Relaxed structures: Ge/Si0.65625Ge0.34375 on Si0.75Ge0.25(001)

Each layer is strained to the substrate's lattice, and an alloy is one quasirandom cell.

A superlattice of the two layers (Ge67Si29), relaxed in r2SCAN:
96
Lattice="7.7584 0 0 0 7.7584 0 0 0 33.8469" pbc="T T T"
Ge 3.882 0.002 0.711
Ge 0.01 3.898 0.728
Ge 3.868 3.874 0.698
Ge 7.754 7.737 0.744
Ge 5.81 0.002 2.173
Ge 1.946 3.882 2.171
Ge 5.811 3.876 2.152
Ge 1.946 7.754 2.169
Ge 1.941 1.938 3.606
Ge 5.817 1.944 3.606
Ge 1.947 5.819 3.614
Ge 5.811 5.814 3.603
Ge 0 1.941 5.047
Ge 7.756 5.818 5.044
Ge 3.879 1.941 5.051
Ge 3.882 5.817 5.057
Ge 3.88 0.001 6.494
Ge 7.757 -0.001 6.489
Ge 0 3.88 6.49
Ge 3.879 3.878 6.495
Ge 1.939 0 7.935
Ge 5.82 0.001 7.936
Ge 1.939 3.879 7.934
Ge 5.82 3.878 7.934
Ge 1.939 1.942 9.378
Ge 5.819 1.941 9.377
Ge 1.939 5.817 9.377
Ge 5.819 5.818 9.377
Ge 3.88 1.942 10.82
Ge 7.758 1.942 10.819
Ge 0 5.816 10.819
Ge 3.879 5.816 10.819
Ge 0.002 0 12.255
Ge 3.877 -0.001 12.257
Ge 3.883 3.88 12.27
Ge 7.755 3.879 12.266
Ge 1.938 0.001 13.699
Ge 1.937 3.878 13.705
Ge 5.821 3.881 13.722
Ge 5.82 7.757 13.692
Ge 1.939 1.939 15.145
Ge 5.82 1.925 15.146
Ge 1.935 5.82 15.14
Ge 5.824 5.834 15.153
Ge 0.001 1.913 16.592
Ge 3.879 1.916 16.586
Ge 0.007 5.848 16.6
Ge 3.873 5.846 16.581
Si 0.031 0.005 18.012
Ge 3.902 3.884 18.002
Ge 7.736 3.877 18.015
Si 3.85 7.757 17.988
Ge 5.808 7.755 19.349
Si 1.953 0.02 19.372
Ge 1.946 3.862 19.427
Si 5.813 3.885 19.407
Si 1.972 1.904 20.775
Ge 5.786 1.953 20.783
Ge 5.811 5.808 20.807
Ge 1.948 5.86 20.807
Ge 0.032 1.908 22.154
Si 3.849 1.934 22.182
Si 0 5.848 22.178
Si 3.879 5.824 22.211
Si 3.875 0.007 23.541
Si 3.867 3.872 23.541
Ge 0.011 3.902 23.551
Si 0.003 7.736 23.551
Si 5.819 0.02 24.869
Si 1.964 3.886 24.927
Si 5.795 3.859 24.9
Si 1.939 7.751 24.895
Si 1.919 1.932 26.236
Si 5.84 1.925 26.235
Si 1.946 5.826 26.264
Ge 5.812 5.834 26.264
Si 0.002 1.915 27.596
Ge 3.879 1.907 27.605
Si 0.029 5.843 27.625
Si 3.849 5.849 27.633
Si 0.033 0.007 28.978
Ge 3.897 3.902 29
Ge 7.742 3.871 28.981
Si 3.847 7.737 29.006
Ge 5.823 7.749 30.34
Si 1.937 0.021 30.372
Ge 1.938 3.856 30.42
Si 5.822 3.887 30.385
Si 1.964 1.903 31.775
Ge 5.792 1.956 31.763
Ge 5.826 5.801 31.797
Ge 1.933 5.856 31.8
Ge 0.024 1.931 33.157
Si 3.856 1.931 33.155
Si 0 5.825 33.19
Si 3.879 5.825 33.175
